Relaxed structures from a DFT study of the etch step (*O)2SiF2 + HCl(g) + NH3(g) → (*O)SiClF2 + *OH + NH3(g) (HCl breaking the Si-O back bond, with NH3 as the proton's relay; once the site has reacted with 1 HF) on amorphous SiO2 with 4.1 OH per nm²

They can include metastable forms, forms that only their symmetry keeps from distorting, and reference structures, such as a clean host or a free molecule. Many lattices were held, and may come from another functional. Learned potentials proposed many of the starting structures, and made any amorphous part.

A slab (1 Cl, 2 F, 16 H, 1 N, 59 O and 29 Si atoms), relaxed in r2SCAN+rVV10 with the first 34 atoms held:
108
Lattice="12.0481 0 0 -0.1842 12.0409 0 0 0 25" pbc="T T F"
H 6.495 8.504 6
H 1.397 2.37 6.221
H 5.891 4.253 6.189
H 11.44 11.547 6.235
O 0.269 11.591 6.618
O 0.771 2.226 6.933
O 8.161 3.645 7.092
H 10.633 4.226 7.212
Si 6.606 3.958 7.436
Si 6.571 8.685 7.449
Si 0.771 0.764 7.654
O 7.192 10.182 7.744
H 2.94 4.14 7.884
Si 9.444 3.98 8.027
O 5.941 2.668 8.148
O 7.549 7.546 8.092
O 5.076 8.57 8.086
O 2.237 0.405 8.21
O 6.488 5.182 8.481
O 9.145 0.083 8.704
O 11.695 0.874 8.784
O 9.067 5.368 8.81
O 3.884 10.753 8.875
O 9.703 2.679 8.951
Si 7.654 6.183 8.968
Si 7.948 10.878 9.001
Si 3.326 0.06 9.347
Si 10.2 1.178 9.301
Si 4.285 9.267 9.312
O 8.806 9.659 9.647
O 2.968 8.441 9.835
O 6.863 11.426 10.101
O 5.329 9.28 10.562
O 2.308 11.819 10.685
Si 2.956 4.262 9.347
O 2.945 5.861 9.475
Si 5.349 2.522 9.641
O 4.475 1.157 9.669
O 4.334 3.719 10.004
O 1.753 3.528 10.186
O 7.353 6.49 10.521
O 6.604 2.669 10.645
Si 2.858 7.012 10.578
O 10.262 1.025 10.903
Si 9.293 9.556 11.193
O 1.452 6.766 11.347
O 10.843 9.924 11.388
O 4.18 7.003 11.534
Si 1.316 3.22 11.729
Si 7.15 11.539 11.724
O 11.759 3.032 11.766
O 9.006 8.084 11.763
O 9.072 3.128 11.886
Si 7.699 7.152 11.948
Si 4.983 8.383 11.897
Si 10.403 2.181 12.037
Si 7.54 2.572 11.961
O 8.428 10.619 12.047
Si 2.084 0.239 12.171
O 7.683 0.989 12.203
O 2.092 1.878 12.293
O 0.41 11.746 12.395
O 6.421 8.001 12.506
O 1.738 4.497 12.661
Si 11.62 10.404 12.723
Si 1.231 6.05 12.792
O 3.956 9.205 12.831
O 6.01 11.089 12.796
O 8.052 6.051 13.047
O 0.522 9.165 13.128
O 6.766 3.306 13.182
O 2.874 11.612 13.297
O 11.758 6.076 13.362
O 10.48 1.492 13.476
O 2.056 7.028 13.81
H 7.342 3.731 13.876
O 10.611 10.87 13.901
H 5.378 2.785 13.981
Si 3.435 10.22 13.973
H 3.872 1.974 14.117
Si 1.267 8.369 14.341
Si 6.156 10.971 14.441
Si 10.543 0.298 14.576
N 4.713 2.27 14.614
Si 8.308 6.123 14.652
Si 11.326 6.455 14.916
O 9.754 6.796 14.942
O 2.337 9.448 14.894
O 7.206 9.809 14.884
O 4.667 10.578 14.938
H 5.269 1.454 14.956
O 8.271 4.539 14.993
H 8.122 10.112 14.965
O 6.648 0.35 15.13
O 9.075 0.209 15.25
O 0.129 7.793 15.34
H 7.096 7.882 15.339
H 4.465 2.866 15.401
O 7.156 6.918 15.44
O 11.762 0.544 15.606
H 8.54 4.095 15.816
O 11.73 5.264 15.926
F 7.113 2.433 16.015
Si 7.909 1.023 16.069
H 11.139 4.519 16.091
H 11.541 1.191 16.294
Cl 9.648 2.481 16.898
F 7.674 0.357 17.479

A slab (1 Cl, 2 F, 16 H, 1 N, 59 O and 29 Si atoms), relaxed in r2SCAN+rVV10 with the first 34 atoms held:
108
Lattice="12.0481 0 0 -0.1842 12.0409 0 0 0 25" pbc="T T F"
H 6.495 8.504 6
H 1.397 2.37 6.221
H 5.891 4.253 6.189
H 11.44 11.547 6.235
O 0.269 11.591 6.618
O 0.771 2.226 6.933
O 8.161 3.645 7.092
H 10.633 4.226 7.212
Si 6.606 3.958 7.436
Si 6.571 8.685 7.449
Si 0.771 0.764 7.654
O 7.192 10.182 7.744
H 2.94 4.14 7.884
Si 9.444 3.98 8.027
O 5.941 2.668 8.148
O 7.549 7.546 8.092
O 5.076 8.57 8.086
O 2.237 0.405 8.21
O 6.488 5.182 8.481
O 9.145 0.083 8.704
O 11.695 0.874 8.784
O 9.067 5.368 8.81
O 3.884 10.753 8.875
O 9.703 2.679 8.951
Si 7.654 6.183 8.968
Si 7.948 10.878 9.001
Si 3.326 0.06 9.347
Si 10.2 1.178 9.301
Si 4.285 9.267 9.312
O 8.806 9.659 9.647
O 2.968 8.441 9.835
O 6.863 11.426 10.101
O 5.329 9.28 10.562
O 2.308 11.819 10.685
Si 2.95 4.265 9.35
O 2.958 5.864 9.486
Si 5.348 2.519 9.643
O 4.476 1.153 9.663
O 4.321 3.708 10.003
O 1.727 3.561 10.188
O 7.364 6.478 10.528
O 6.607 2.662 10.637
Si 2.867 7.018 10.585
O 10.268 1.027 10.905
Si 9.281 9.553 11.196
O 1.456 6.784 11.351
O 10.836 9.917 11.384
O 4.178 7.021 11.553
Si 1.301 3.234 11.731
Si 7.148 11.554 11.718
O 11.742 3.033 11.803
O 9.01 8.077 11.769
O 9.064 3.138 11.897
Si 4.991 8.399 11.91
Si 10.38 2.183 12.038
Si 7.522 2.579 11.972
Si 7.702 7.143 11.954
O 8.418 10.613 12.054
Si 2.081 0.263 12.163
O 7.721 0.994 12.179
O 2.073 1.892 12.267
O 0.391 11.778 12.365
O 6.433 8.003 12.507
O 1.702 4.515 12.67
Si 11.648 10.409 12.685
Si 1.223 6.07 12.791
O 5.986 11.122 12.764
O 3.984 9.218 12.866
O 8.052 6.058 13.083
O 0.588 9.199 13.081
O 6.728 3.328 13.152
O 11.74 6.127 13.348
O 2.842 11.613 13.29
O 10.419 1.476 13.49
O 2.046 7.039 13.823
H 7.261 3.716 13.873
O 10.657 10.855 13.904
Si 3.456 10.263 13.981
H 4.957 2.84 14.219
Si 1.294 8.41 14.321
Si 6.142 11.129 14.419
Si 10.71 0.305 14.552
Si 8.275 6.207 14.683
H 3.811 1.788 14.751
H 8.138 10.236 14.849
Si 11.325 6.541 14.89
O 9.747 6.838 14.947
O 2.359 9.477 14.906
O 7.208 9.979 14.887
O 4.672 10.679 14.943
O 6.729 0.518 15.017
N 4.697 2.225 14.987
H 5.959 1.2 15.055
O 8.183 4.644 15.156
O 0.005 0.753 15.349
O 0.107 7.894 15.305
H 7.115 8.042 15.307
O 7.16 7.08 15.442
O 9.446 0.17 15.573
H 4.54 2.805 15.804
H 11.437 4.495 15.802
O 11.775 5.385 15.934
H 8.069 4.399 16.078
H 0.118 0.431 16.248
F 8.106 2.236 16.629
Si 8.757 0.818 16.861
F 7.557 11.885 17.543
Cl 10.22 1.163 18.242

A slab (1 Cl, 2 F, 16 H, 1 N, 59 O and 29 Si atoms), relaxed in r2SCAN+rVV10 with the first 34 atoms held:
108
Lattice="12.0481 0 0 -0.1842 12.0409 0 0 0 25" pbc="T T F"
H 6.495 8.504 6
H 1.397 2.37 6.221
H 5.891 4.253 6.189
H 11.44 11.547 6.235
O 0.269 11.591 6.618
O 0.771 2.226 6.933
O 8.161 3.645 7.092
H 10.633 4.226 7.212
Si 6.606 3.958 7.436
Si 6.571 8.685 7.449
Si 0.771 0.764 7.654
O 7.192 10.182 7.744
H 2.94 4.14 7.884
Si 9.444 3.98 8.027
O 5.941 2.668 8.148
O 7.549 7.546 8.092
O 5.076 8.57 8.086
O 2.237 0.405 8.21
O 6.488 5.182 8.481
O 9.145 0.083 8.704
O 11.695 0.874 8.784
O 9.067 5.368 8.81
O 3.884 10.753 8.875
O 9.703 2.679 8.951
Si 7.654 6.183 8.968
Si 7.948 10.878 9.001
Si 3.326 0.06 9.347
Si 10.2 1.178 9.301
Si 4.285 9.267 9.312
O 8.806 9.659 9.647
O 2.968 8.441 9.835
O 6.863 11.426 10.101
O 5.329 9.28 10.562
O 2.308 11.819 10.685
Si 2.95 4.26 9.35
O 2.945 5.859 9.5
Si 5.351 2.517 9.648
O 4.479 1.15 9.659
O 4.327 3.71 9.999
O 1.726 3.543 10.171
O 7.352 6.475 10.524
Si 2.856 7.02 10.588
O 6.606 2.637 10.653
O 10.267 1.034 10.907
Si 9.272 9.531 11.194
O 1.443 6.816 11.359
O 10.821 9.908 11.381
O 4.167 7.025 11.559
Si 1.297 3.237 11.72
Si 7.154 11.56 11.708
O 11.734 3.055 11.79
O 9.008 8.057 11.768
O 9.056 3.139 11.904
Si 4.991 8.392 11.908
Si 10.382 2.196 12.04
Si 7.517 2.57 11.997
Si 7.695 7.123 11.953
O 8.376 10.561 12.073
Si 2.065 0.269 12.156
O 7.762 0.98 12.189
O 2.051 1.89 12.25
O 0.374 11.776 12.347
O 6.436 8.003 12.501
O 1.716 4.531 12.626
Si 11.636 10.411 12.677
Si 1.227 6.07 12.788
O 5.967 11.168 12.751
O 4.013 9.223 12.889
O 8.035 6.037 13.075
O 0.592 9.212 13.078
O 6.713 3.251 13.199
O 2.809 11.594 13.282
O 11.759 6.113 13.38
O 10.445 1.49 13.494
O 2.052 7.042 13.824
H 7.222 3.666 13.919
O 10.626 10.843 13.884
Si 3.44 10.27 13.976
Si 1.289 8.404 14.308
H 7.985 9.843 14.293
Si 6.124 11.048 14.376
Si 10.695 0.297 14.547
Si 8.297 6.173 14.674
O 7.155 9.846 14.791
Si 11.288 6.544 14.901
O 9.724 6.928 14.897
O 2.359 9.468 14.913
O 4.654 10.717 14.948
O 6.832 0.384 15.051
O 8.292 4.608 15.109
O 0.101 7.907 15.303
H 7.062 7.938 15.333
O -0.004 0.611 15.386
H 0.779 1.917 15.527
O 7.147 6.98 15.459
O 9.434 0.209 15.559
Cl 1.562 3.019 15.671
H 0.124 4.682 15.882
H 8.398 4.322 16.019
O 11.497 5.375 15.98
Si 8.009 0.666 16.105
H 0.115 11.909 16.057
F 8.013 2.204 16.448
H -0.008 9.889 16.832
H 1.5 10.493 16.883
N 0.523 10.737 17.017
F 7.544 11.955 17.457
H 0.392 10.974 17.994

A slab (1 Cl, 2 F, 16 H, 1 N, 59 O and 29 Si atoms), relaxed in r2SCAN+rVV10 with the first 34 atoms held:
108
Lattice="12.0481 0 0 -0.1842 12.0409 0 0 0 25" pbc="T T F"
H 6.495 8.504 6
H 1.397 2.37 6.221
H 5.891 4.253 6.189
H 11.44 11.547 6.235
O 0.269 11.591 6.618
O 0.771 2.226 6.933
O 8.161 3.645 7.092
H 10.633 4.226 7.212
Si 6.606 3.958 7.436
Si 6.571 8.685 7.449
Si 0.771 0.764 7.654
O 7.192 10.182 7.744
H 2.94 4.14 7.884
Si 9.444 3.98 8.027
O 5.941 2.668 8.148
O 7.549 7.546 8.092
O 5.076 8.57 8.086
O 2.237 0.405 8.21
O 6.488 5.182 8.481
O 9.145 0.083 8.704
O 11.695 0.874 8.784
O 9.067 5.368 8.81
O 3.884 10.753 8.875
O 9.703 2.679 8.951
Si 7.654 6.183 8.968
Si 7.948 10.878 9.001
Si 3.326 0.06 9.347
Si 10.2 1.178 9.301
Si 4.285 9.267 9.312
O 8.806 9.659 9.647
O 2.968 8.441 9.835
O 6.863 11.426 10.101
O 5.329 9.28 10.562
O 2.308 11.819 10.685
Si 2.942 4.264 9.348
O 2.939 5.862 9.502
Si 5.345 2.521 9.645
O 4.476 1.152 9.66
O 4.314 3.708 9.998
O 1.711 3.553 10.166
O 7.359 6.48 10.524
O 6.598 2.66 10.645
Si 2.855 7.024 10.59
O 10.26 1.039 10.907
Si 9.288 9.545 11.191
O 1.442 6.819 11.363
O 10.85 9.879 11.377
O 4.157 7.033 11.568
Si 1.281 3.248 11.712
Si 7.169 11.542 11.72
O 11.716 3.072 11.789
O 8.997 8.079 11.772
O 9.031 3.131 11.914
Si 4.985 8.401 11.914
Si 10.366 2.207 12.03
Si 7.485 2.573 12
Si 7.696 7.134 11.952
O 8.47 10.643 12.039
Si 2.058 0.278 12.148
O 7.689 0.984 12.203
O 2.029 1.9 12.25
O 0.365 11.783 12.319
O 6.42 7.978 12.506
O 1.706 4.532 12.632
Si 11.665 10.4 12.66
Si 1.227 6.077 12.79
O 6.048 11.039 12.784
O 4.004 9.234 12.895
O 8.062 6.036 13.059
O 0.63 9.213 13.057
O 6.68 3.271 13.193
O 2.787 11.611 13.286
O 11.753 6.112 13.368
O 10.44 1.49 13.484
O 2.045 7.038 13.842
H 7.199 3.668 13.917
O 10.713 10.843 13.922
Si 3.446 10.295 13.983
Si 1.299 8.419 14.313
Si 6.191 10.891 14.416
Si 10.774 0.316 14.52
Si 8.299 6.122 14.659
Si 11.308 6.534 14.894
O 9.732 6.852 14.942
O 2.354 9.494 14.916
O 7.05 9.615 14.861
O 4.655 10.774 14.931
O 7.016 0.208 15.055
O 8.306 4.548 15.072
O 0.147 0.724 15.24
H 6.935 7.828 15.191
O 0.076 7.927 15.273
H 1.069 2.22 15.509
O 7.152 6.912 15.461
H 7.891 9.632 15.481
H 0.637 0.028 15.689
O 9.623 0.281 15.655
Cl 1.893 3.193 15.803
H 0.314 4.806 15.94
H 9.972 9.372 15.882
H 8.354 4.251 15.983
O 11.576 5.371 15.974
Si 8.128 0.619 16.119
F 8 2.158 16.434
N 9.109 9.385 16.417
H 8.987 8.453 16.801
H 9.213 10.036 17.186
F 7.717 11.917 17.492

A slab (1 Cl, 2 F, 16 H, 1 N, 59 O and 29 Si atoms), relaxed in r2SCAN+rVV10 with the first 34 atoms held:
108
Lattice="12.0481 0 0 -0.1842 12.0409 0 0 0 25" pbc="T T F"
H 6.495 8.504 6
H 1.397 2.37 6.221
H 5.891 4.253 6.189
H 11.44 11.547 6.235
O 0.269 11.591 6.618
O 0.771 2.226 6.933
O 8.161 3.645 7.092
H 10.633 4.226 7.212
Si 6.606 3.958 7.436
Si 6.571 8.685 7.449
Si 0.771 0.764 7.654
O 7.192 10.182 7.744
H 2.94 4.14 7.884
Si 9.444 3.98 8.027
O 5.941 2.668 8.148
O 7.549 7.546 8.092
O 5.076 8.57 8.086
O 2.237 0.405 8.21
O 6.488 5.182 8.481
O 9.145 0.083 8.704
O 11.695 0.874 8.784
O 9.067 5.368 8.81
O 3.884 10.753 8.875
O 9.703 2.679 8.951
Si 7.654 6.183 8.968
Si 7.948 10.878 9.001
Si 3.326 0.06 9.347
Si 10.2 1.178 9.301
Si 4.285 9.267 9.312
O 8.806 9.659 9.647
O 2.968 8.441 9.835
O 6.863 11.426 10.101
O 5.329 9.28 10.562
O 2.308 11.819 10.685
Si 2.945 4.271 9.35
O 2.957 5.869 9.498
Si 5.344 2.52 9.643
O 4.474 1.152 9.663
O 4.313 3.705 10
O 1.711 3.576 10.181
O 7.375 6.482 10.528
O 6.601 2.66 10.636
Si 2.857 7.024 10.594
O 10.259 1.036 10.905
Si 9.297 9.557 11.19
O 1.444 6.802 11.358
O 10.857 9.914 11.368
O 4.157 7.038 11.576
Si 1.278 3.262 11.723
Si 7.17 11.544 11.72
O 11.718 3.06 11.794
O 9.01 8.092 11.776
O 9.03 3.133 11.907
Si 4.99 8.405 11.917
Si 10.36 2.202 12.029
Si 7.483 2.576 11.994
Si 7.712 7.141 11.956
O 8.474 10.651 12.037
Si 2.075 0.293 12.144
O 7.683 0.988 12.202
O 2.045 1.916 12.257
O 0.374 11.826 12.355
O 6.426 7.976 12.505
O 1.684 4.534 12.666
Si 11.667 10.43 12.658
Si 1.212 6.088 12.8
O 6.052 11.035 12.783
O 4.008 9.25 12.887
O 0.651 9.253 13.03
O 8.092 6.049 13.068
O 6.673 3.282 13.177
O 2.798 11.637 13.295
O 11.73 6.145 13.358
O 10.419 1.481 13.476
O 2.027 7.066 13.835
H 7.192 3.676 13.903
O 10.706 10.863 13.911
Si 3.454 10.305 13.984
Si 1.294 8.455 14.3
Si 6.201 10.885 14.417
Si 10.752 0.322 14.536
Si 8.303 6.097 14.673
Si 11.349 6.56 14.907
O 2.361 9.51 14.909
O 7.064 9.612 14.86
O 4.665 10.773 14.932
H 0.909 0.7 14.987
O 9.755 6.758 15.011
O 7.012 0.208 15.051
O 8.278 4.518 15.073
H 6.948 7.818 15.199
O 0.046 7.995 15.238
O 0.043 0.707 15.405
O 7.164 6.903 15.47
H 7.918 9.629 15.473
O 9.6 0.299 15.662
H 10.01 9.428 15.882
H 8.18 4.208 15.977
O 11.943 5.521 15.978
Si 8.106 0.626 16.131
H 11.548 4.671 16.207
F 7.937 2.161 16.446
N 9.133 9.39 16.393
H 11.695 1.915 16.64
H 9.041 8.445 16.75
H 9.201 10.021 17.184
Cl 11.177 2.788 17.469
F 7.695 11.911 17.495

A slab (1 Cl, 2 F, 16 H, 1 N, 59 O and 29 Si atoms), relaxed in r2SCAN+rVV10 with the first 34 atoms held:
108
Lattice="12.0481 0 0 -0.1842 12.0409 0 0 0 25" pbc="T T F"
H 6.495 8.504 6
H 1.397 2.37 6.221
H 5.891 4.253 6.189
H 11.44 11.547 6.235
O 0.269 11.591 6.618
O 0.771 2.226 6.933
O 8.161 3.645 7.092
H 10.633 4.226 7.212
Si 6.606 3.958 7.436
Si 6.571 8.685 7.449
Si 0.771 0.764 7.654
O 7.192 10.182 7.744
H 2.94 4.14 7.884
Si 9.444 3.98 8.027
O 5.941 2.668 8.148
O 7.549 7.546 8.092
O 5.076 8.57 8.086
O 2.237 0.405 8.21
O 6.488 5.182 8.481
O 9.145 0.083 8.704
O 11.695 0.874 8.784
O 9.067 5.368 8.81
O 3.884 10.753 8.875
O 9.703 2.679 8.951
Si 7.654 6.183 8.968
Si 7.948 10.878 9.001
Si 3.326 0.06 9.347
Si 10.2 1.178 9.301
Si 4.285 9.267 9.312
O 8.806 9.659 9.647
O 2.968 8.441 9.835
O 6.863 11.426 10.101
O 5.329 9.28 10.562
O 2.308 11.819 10.685
Si 2.946 4.261 9.356
O 2.978 5.86 9.49
Si 5.353 2.516 9.646
O 4.483 1.147 9.665
O 4.313 3.693 10.012
O 1.716 3.568 10.203
O 7.364 6.492 10.522
O 6.61 2.668 10.647
Si 2.873 7.016 10.588
O 10.257 1.017 10.902
Si 9.298 9.551 11.188
O 1.465 6.752 11.347
O 10.862 9.898 11.33
O 4.177 7.03 11.566
Si 1.291 3.22 11.744
Si 7.166 11.552 11.713
O 9.023 8.082 11.766
O 11.743 2.984 11.853
O 9.074 3.116 11.935
Si 4.999 8.405 11.916
Si 7.527 2.582 11.987
Si 7.712 7.15 11.952
O 8.443 10.624 12.047
Si 10.374 2.131 12.077
Si 2.075 0.258 12.159
O 7.707 0.994 12.192
O 2.092 1.89 12.277
O 0.385 11.776 12.332
O 6.447 8.025 12.497
Si 11.693 10.37 12.627
O 1.715 4.492 12.693
Si 1.213 6.051 12.79
O 6.002 11.129 12.769
O 4.011 9.233 12.887
O 0.68 9.186 12.981
O 8.049 6.059 13.064
O 6.722 3.306 13.177
O 11.721 6.096 13.307
O 2.832 11.618 13.293
O 10.383 1.36 13.494
H 5.043 3.019 13.806
O 2.028 7.013 13.833
H 7.23 3.772 13.899
O 10.715 10.734 13.865
Si 3.437 10.265 13.992
H 3.531 3.558 14.326
Si 1.276 8.403 14.287
H 3.917 1.947 14.448
Si 6.137 11.083 14.408
Si 10.648 0.149 14.544
N 4.283 2.895 14.498
Si 8.178 6.181 14.692
Si 11.277 6.513 14.838
O 2.346 9.458 14.897
O 7.162 9.916 14.897
O 4.652 10.743 14.94
O 6.802 0.471 15.014
O 9.697 6.725 14.972
H 8.093 10.177 14.966
O 7.926 4.663 15.16
O 0.018 7.921 15.195
H 7.105 8.117 15.225
O 11.961 0.48 15.434
O 7.111 7.158 15.379
O 9.132 11.948 15.444
H 4.782 3.07 15.476
F 8.581 2.286 15.82
O 11.814 5.302 15.776
H 7.316 4.376 15.897
Si 8.071 0.815 15.955
H 11.975 1.289 15.952
H 11.556 5.297 16.701
Cl 5.873 3.352 16.895
F 7.784 0.455 17.447

A slab (1 Cl, 2 F, 13 H, 59 O and 29 Si atoms), relaxed in r2SCAN+rVV10 with the first 34 atoms held:
104
Lattice="12.0481 0 0 -0.1842 12.0409 0 0 0 25" pbc="T T F"
H 6.495 8.504 6
H 1.397 2.37 6.221
H 5.891 4.253 6.189
H 11.44 11.547 6.235
O 0.269 11.591 6.618
O 0.771 2.226 6.933
O 8.161 3.645 7.092
H 10.633 4.226 7.212
Si 6.606 3.958 7.436
Si 6.571 8.685 7.449
Si 0.771 0.764 7.654
O 7.192 10.182 7.744
H 2.94 4.14 7.884
Si 9.444 3.98 8.027
O 5.941 2.668 8.148
O 7.549 7.546 8.092
O 5.076 8.57 8.086
O 2.237 0.405 8.21
O 6.488 5.182 8.481
O 9.145 0.083 8.704
O 11.695 0.874 8.784
O 9.067 5.368 8.81
O 3.884 10.753 8.875
O 9.703 2.679 8.951
Si 7.654 6.183 8.968
Si 7.948 10.878 9.001
Si 3.326 0.06 9.347
Si 10.2 1.178 9.301
Si 4.285 9.267 9.312
O 8.806 9.659 9.647
O 2.968 8.441 9.835
O 6.863 11.426 10.101
O 5.329 9.28 10.562
O 2.308 11.819 10.685
Si 2.948 4.268 9.35
O 2.966 5.866 9.498
Si 5.347 2.519 9.649
O 4.481 1.15 9.659
O 4.318 3.707 10
O 1.718 3.57 10.18
O 7.342 6.47 10.525
Si 2.868 7.023 10.592
O 6.58 2.667 10.686
O 10.269 1.046 10.907
Si 9.269 9.521 11.196
O 1.453 6.797 11.353
O 10.817 9.898 11.39
O 4.172 7.037 11.571
Si 1.284 3.246 11.722
Si 7.148 11.528 11.711
O 11.72 3.072 11.79
O 9.016 8.036 11.751
O 9.039 3.152 11.904
Si 7.688 7.132 11.949
Si 4.99 8.412 11.921
Si 10.371 2.208 12.037
Si 7.524 2.537 11.998
O 7.784 0.957 12.146
O 8.374 10.544 12.067
Si 2.056 0.267 12.154
O 2.032 1.895 12.254
O 0.362 11.778 12.318
O 6.44 8.021 12.504
O 1.696 4.523 12.661
Si 11.638 10.412 12.677
O 5.952 11.181 12.75
Si 1.217 6.075 12.788
O 4.008 9.238 12.894
O 8.009 6.037 13.077
O 0.587 9.212 13.084
O 6.748 3.062 13.315
O 11.733 6.129 13.341
O 2.796 11.602 13.28
O 10.417 1.509 13.495
O 2.032 7.04 13.833
H 7.211 3.657 13.943
O 10.653 10.872 13.894
Si 3.44 10.286 13.991
Si 1.288 8.421 14.322
H 6.568 1.463 14.397
Si 6.094 11.239 14.398
Si 10.768 0.324 14.534
Si 8.241 6.206 14.678
O 6.682 0.662 14.938
Si 11.319 6.531 14.882
O 9.738 6.771 14.948
O 2.365 9.468 14.915
O 7.176 10.147 14.95
O 4.645 10.765 14.944
H 8.086 10.465 15.006
O 8.039 4.663 15.154
O 0.135 0.59 15.274
O 0.093 7.896 15.301
H 7.166 8.122 15.252
O 7.175 7.164 15.407
O 9.539 0.248 15.61
H 0.332 1.46 15.628
O 11.718 5.321 15.893
H 8.171 4.353 16.053
H 0.355 5.498 16.541
F 8.332 2.34 16.664
Si 9.025 0.95 16.951
F 10.277 1.313 17.842
Cl 7.616 11.813 18.002

A slab (1 Cl, 2 F, 13 H, 59 O and 29 Si atoms), relaxed in r2SCAN+rVV10 with the first 34 atoms held:
104
Lattice="12.0481 0 0 -0.1842 12.0409 0 0 0 25" pbc="T T F"
H 6.495 8.504 6
H 1.397 2.37 6.221
H 5.891 4.253 6.189
H 11.44 11.547 6.235
O 0.269 11.591 6.618
O 0.771 2.226 6.933
O 8.161 3.645 7.092
H 10.633 4.226 7.212
Si 6.606 3.958 7.436
Si 6.571 8.685 7.449
Si 0.771 0.764 7.654
O 7.192 10.182 7.744
H 2.94 4.14 7.884
Si 9.444 3.98 8.027
O 5.941 2.668 8.148
O 7.549 7.546 8.092
O 5.076 8.57 8.086
O 2.237 0.405 8.21
O 6.488 5.182 8.481
O 9.145 0.083 8.704
O 11.695 0.874 8.784
O 9.067 5.368 8.81
O 3.884 10.753 8.875
O 9.703 2.679 8.951
Si 7.654 6.183 8.968
Si 7.948 10.878 9.001
Si 3.326 0.06 9.347
Si 10.2 1.178 9.301
Si 4.285 9.267 9.312
O 8.806 9.659 9.647
O 2.968 8.441 9.835
O 6.863 11.426 10.101
O 5.329 9.28 10.562
O 2.308 11.819 10.685
Si 2.947 4.268 9.351
O 2.966 5.866 9.497
Si 5.348 2.519 9.65
O 4.481 1.15 9.66
O 4.318 3.707 10
O 1.717 3.574 10.184
O 7.345 6.472 10.525
Si 2.87 7.022 10.592
O 6.582 2.668 10.688
O 10.269 1.042 10.906
Si 9.274 9.522 11.194
O 1.455 6.799 11.354
O 10.824 9.901 11.378
O 4.174 7.036 11.57
Si 1.286 3.246 11.727
Si 7.15 11.525 11.71
O 11.723 3.065 11.796
O 9.021 8.037 11.751
O 9.043 3.146 11.911
Si 7.692 7.134 11.949
Si 4.992 8.411 11.92
Si 10.374 2.199 12.041
Si 7.526 2.536 12.001
O 7.781 0.955 12.148
O 8.379 10.545 12.065
Si 2.064 0.272 12.156
O 2.043 1.898 12.251
O 0.37 11.783 12.332
O 6.443 8.023 12.503
O 1.693 4.526 12.666
Si 11.643 10.41 12.667
Si 1.216 6.079 12.789
O 5.958 11.173 12.752
O 4.01 9.235 12.895
O 8.009 6.04 13.078
O 0.594 9.211 13.071
O 6.751 3.06 13.319
O 11.736 6.136 13.349
O 2.809 11.605 13.277
O 10.419 1.487 13.491
O 2.035 7.04 13.836
H 7.215 3.656 13.945
O 10.648 10.863 13.877
Si 3.444 10.287 13.99
Si 1.288 8.424 14.317
H 6.574 1.454 14.403
Si 6.098 11.231 14.4
Si 10.766 0.307 14.535
Si 8.236 6.212 14.679
O 6.691 0.652 14.943
Si 11.308 6.543 14.887
O 9.728 6.791 14.949
O 2.364 9.474 14.911
O 4.649 10.76 14.946
O 7.176 10.137 14.954
H 8.092 10.442 14.987
O 8.046 4.667 15.157
O 0.128 0.587 15.281
O 0.091 7.906 15.293
H 7.154 8.121 15.253
O 7.163 7.162 15.405
O 9.534 0.229 15.607
O 11.644 5.346 15.933
H 0.151 1.112 16.085
H 8.187 4.365 16.058
H 0.484 5.299 16.293
F 8.342 2.336 16.667
Si 9.027 0.942 16.944
F 10.307 1.299 17.806
Cl 7.633 11.816 18.022

A slab (1 Cl, 2 F, 13 H, 59 O and 29 Si atoms), relaxed in r2SCAN+rVV10 with the first 34 atoms held:
104
Lattice="12.0481 0 0 -0.1842 12.0409 0 0 0 25" pbc="T T F"
H 6.495 8.504 6
H 1.397 2.37 6.221
H 5.891 4.253 6.189
H 11.44 11.547 6.235
O 0.269 11.591 6.618
O 0.771 2.226 6.933
O 8.161 3.645 7.092
H 10.633 4.226 7.212
Si 6.606 3.958 7.436
Si 6.571 8.685 7.449
Si 0.771 0.764 7.654
O 7.192 10.182 7.744
H 2.94 4.14 7.884
Si 9.444 3.98 8.027
O 5.941 2.668 8.148
O 7.549 7.546 8.092
O 5.076 8.57 8.086
O 2.237 0.405 8.21
O 6.488 5.182 8.481
O 9.145 0.083 8.704
O 11.695 0.874 8.784
O 9.067 5.368 8.81
O 3.884 10.753 8.875
O 9.703 2.679 8.951
Si 7.654 6.183 8.968
Si 7.948 10.878 9.001
Si 3.326 0.06 9.347
Si 10.2 1.178 9.301
Si 4.285 9.267 9.312
O 8.806 9.659 9.647
O 2.968 8.441 9.835
O 6.863 11.426 10.101
O 5.329 9.28 10.562
O 2.308 11.819 10.685
Si 2.946 4.269 9.351
O 2.969 5.867 9.496
Si 5.347 2.52 9.65
O 4.482 1.15 9.66
O 4.316 3.706 10
O 1.714 3.579 10.185
O 7.343 6.471 10.525
Si 2.87 7.022 10.592
O 6.58 2.672 10.688
O 10.269 1.043 10.905
Si 9.271 9.522 11.196
O 1.454 6.798 11.352
O 10.82 9.899 11.385
O 4.172 7.037 11.572
Si 1.284 3.248 11.727
Si 7.149 11.527 11.71
O 11.722 3.065 11.797
O 9.018 8.036 11.751
O 9.043 3.148 11.909
Si 7.689 7.132 11.949
Si 4.992 8.412 11.921
Si 10.373 2.2 12.041
Si 7.526 2.538 12
O 7.78 0.957 12.144
O 8.379 10.547 12.067
Si 2.058 0.274 12.152
O 2.042 1.899 12.247
O 0.364 11.784 12.321
O 6.442 8.023 12.504
O 1.694 4.526 12.667
Si 11.646 10.41 12.668
Si 1.218 6.079 12.788
O 5.957 11.174 12.751
O 4.009 9.238 12.896
O 8.006 6.037 13.077
O 0.606 9.214 13.063
O 6.755 3.063 13.32
O 2.796 11.607 13.28
O 11.741 6.138 13.352
O 10.413 1.483 13.488
O 2.04 7.042 13.833
H 7.226 3.652 13.947
O 10.67 10.856 13.899
Si 3.444 10.291 13.987
Si 1.292 8.423 14.312
H 6.576 1.458 14.391
Si 6.099 11.236 14.4
Si 10.769 0.317 14.535
Si 8.24 6.214 14.678
O 6.705 0.658 14.93
Si 11.298 6.552 14.885
O 9.722 6.826 14.936
O 2.359 9.483 14.911
O 4.644 10.775 14.943
O 7.169 10.135 14.955
H 8.085 10.436 14.999
O 8.079 4.666 15.157
O 0.103 0.769 15.251
O 0.091 7.913 15.285
H 7.138 8.106 15.266
O 7.153 7.146 15.408
O 9.55 0.187 15.616
O 11.589 5.357 15.941
H 0.423 0.272 16.008
H 8.255 4.364 16.051
H 0.447 5.135 16.166
F 8.376 2.307 16.662
Si 8.946 0.863 16.933
F 7.627 12.005 17.525
Cl 10.382 1.062 18.341
